Relaxed structures: MgCd3Te4

In MgCd3Te4, one Te atom in 16 (next to 2 Cd and 2 Mg) was replaced by S, As or Bi. All runs used one cell of 32 atoms, in which the atoms and the lattice relaxed.

S substituting for Te (next to 2 Cd and 2 Mg) in MgCd3Te4 (Amm2), 1 in 16, relaxed in r2SCAN:
{"group": "Cmm2", "cell": {"a": 9.187, "b": 18.352, "c": 12.952}, "sites": [["Cd", "4c", 0.25, 0.25, 0.9973], ["Cd", "4d", 0.2499, 0, 0.4976], ["Cd", "4e", 0, 0.1232, 0.755], ["Cd", "4e", 0, 0.1245, 0.2481], ["Cd", "4e", 0, 0.3731, 0.7485], ["Cd", "4e", 0, 0.3845, 0.2381], ["Mg", "4c", 0.25, 0.25, 0.4971], ["Mg", "4d", 0.2275, 0.5, 0.0134], ["S", "2b", 0, 0.5, 0.12], ["Te", "2a", 0, 0, 0.1184], ["Te", "2a", 0, 0, 0.6241], ["Te", "2b", 0, 0.5, 0.6241], ["Te", "4e", 0, 0.2471, 0.6218], ["Te", "4e", 0, 0.2526, 0.1241], ["Te", "8f", 0.2457, 0.3746, 0.3711], ["Te", "8f", 0.2465, 0.3792, 0.8798]]}

S substituting for Te (next to 2 Cd and 2 Mg) in MgCd3Te4 (Amm2), 1 in 16, relaxed in PBEsol:
{"group": "Cmm2", "cell": {"a": 9.114, "b": 18.178, "c": 12.834}, "sites": [["Cd", "4c", 0.25, 0.25, 0.9971], ["Cd", "4d", 0.25, 0, 0.4975], ["Cd", "4e", 0, 0.1228, 0.7551], ["Cd", "4e", 0, 0.1246, 0.248], ["Cd", "4e", 0, 0.3733, 0.7485], ["Cd", "4e", 0, 0.3842, 0.2382], ["Mg", "4c", 0.25, 0.25, 0.4974], ["Mg", "4d", 0.227, 0.5, 0.014], ["S", "2b", 0, 0.5, 0.1221], ["Te", "2a", 0, 0, 0.1187], ["Te", "2a", 0, 0, 0.6237], ["Te", "2b", 0, 0.5, 0.6238], ["Te", "4e", 0, 0.247, 0.6231], ["Te", "4e", 0, 0.2525, 0.1237], ["Te", "8f", 0.2458, 0.375, 0.3704], ["Te", "8f", 0.2465, 0.379, 0.8792]]}

As substituting for Te (next to 2 Cd and 2 Mg) in MgCd3Te4 (Amm2), 1 in 16, relaxed in r2SCAN:
{"group": "Cmm2", "cell": {"a": 9.192, "b": 18.441, "c": 12.97}, "sites": [["As", "2b", 0, 0.5, 0.1161], ["Cd", "4c", 0.25, 0.25, 0.0003], ["Cd", "4d", 0.2494, 0.5, 0.4958], ["Cd", "4e", 0, 0.1234, 0.2505], ["Cd", "4e", 0, 0.1251, 0.7513], ["Cd", "4e", 0, 0.3737, 0.7507], ["Cd", "4e", 0, 0.3877, 0.2343], ["Mg", "4c", 0.25, 0.25, 0.4979], ["Mg", "4d", 0.2362, 0.5, 0.0097], ["Te", "2a", 0, 0, 0.121], ["Te", "2a", 0, 0, 0.6241], ["Te", "2b", 0, 0.5, 0.6254], ["Te", "4e", 0, 0.2492, 0.6218], ["Te", "4e", 0, 0.2511, 0.1275], ["Te", "8f", 0.245, 0.3738, 0.3731], ["Te", "8f", 0.2497, 0.3774, 0.8784]]}

As substituting for Te (next to 2 Cd and 2 Mg) in MgCd3Te4 (Amm2), 1 in 16, relaxed in PBEsol:
{"group": "Cmm2", "cell": {"a": 9.115, "b": 18.271, "c": 12.851}, "sites": [["As", "2b", 0, 0.5, 0.1176], ["Cd", "4c", 0.25, 0.25, 0.0002], ["Cd", "4d", 0.2495, 0.5, 0.496], ["Cd", "4e", 0, 0.1236, 0.2505], ["Cd", "4e", 0, 0.1249, 0.7512], ["Cd", "4e", 0, 0.3739, 0.7508], ["Cd", "4e", 0, 0.3869, 0.235], ["Mg", "4c", 0.25, 0.25, 0.4979], ["Mg", "4d", 0.2362, 0.5, 0.0097], ["Te", "2a", 0, 0, 0.1217], ["Te", "2a", 0, 0, 0.6239], ["Te", "2b", 0, 0.5, 0.6252], ["Te", "4e", 0, 0.2493, 0.6229], ["Te", "4e", 0, 0.251, 0.1274], ["Te", "8f", 0.2449, 0.3743, 0.3724], ["Te", "8f", 0.2498, 0.377, 0.8778]]}

Bi substituting for Te (next to 2 Cd and 2 Mg) in MgCd3Te4 (Amm2), 1 in 16, relaxed in r2SCAN:
{"group": "Cmm2", "cell": {"a": 9.169, "b": 18.472, "c": 13.24}, "sites": [["Bi", "2b", 0, 0.5, 0.119], ["Cd", "4c", 0.25, 0.25, 0.0016], ["Cd", "4d", 0.2494, 0, 0.4986], ["Cd", "4e", 0, 0.1247, 0.25], ["Cd", "4e", 0, 0.1272, 0.7459], ["Cd", "4e", 0, 0.3748, 0.7496], ["Cd", "4e", 0, 0.3793, 0.2508], ["Mg", "4c", 0.25, 0.25, 0.5004], ["Mg", "4d", 0.2445, 0, 0.991], ["Te", "2a", 0, 0, 0.1226], ["Te", "2a", 0, 0, 0.6256], ["Te", "2b", 0, 0.5, 0.6251], ["Te", "4e", 0, 0.2505, 0.1272], ["Te", "4e", 0, 0.2516, 0.6211], ["Te", "8f", 0.248, 0.1257, 0.8741], ["Te", "8f", 0.2487, 0.1267, 0.3777]]}

Bi substituting for Te (next to 2 Cd and 2 Mg) in MgCd3Te4 (Amm2), 1 in 16, relaxed in PBEsol:
{"group": "Cmm2", "cell": {"a": 9.088, "b": 18.349, "c": 13.092}, "sites": [["Bi", "2b", 0, 0.5, 0.1206], ["Cd", "4c", 0.25, 0.25, 0.0017], ["Cd", "4d", 0.2497, 0, 0.4985], ["Cd", "4e", 0, 0.1245, 0.2502], ["Cd", "4e", 0, 0.127, 0.7458], ["Cd", "4e", 0, 0.375, 0.7497], ["Cd", "4e", 0, 0.3781, 0.2498], ["Mg", "4c", 0.25, 0.25, 0.5001], ["Mg", "4d", 0.2448, 0, 0.9912], ["Te", "2a", 0, 0, 0.124], ["Te", "2a", 0, 0, 0.6254], ["Te", "2b", 0, 0.5, 0.6252], ["Te", "4e", 0, 0.2499, 0.1273], ["Te", "4e", 0, 0.2517, 0.6224], ["Te", "8f", 0.248, 0.1263, 0.8738], ["Te", "8f", 0.2491, 0.1262, 0.3771]]}
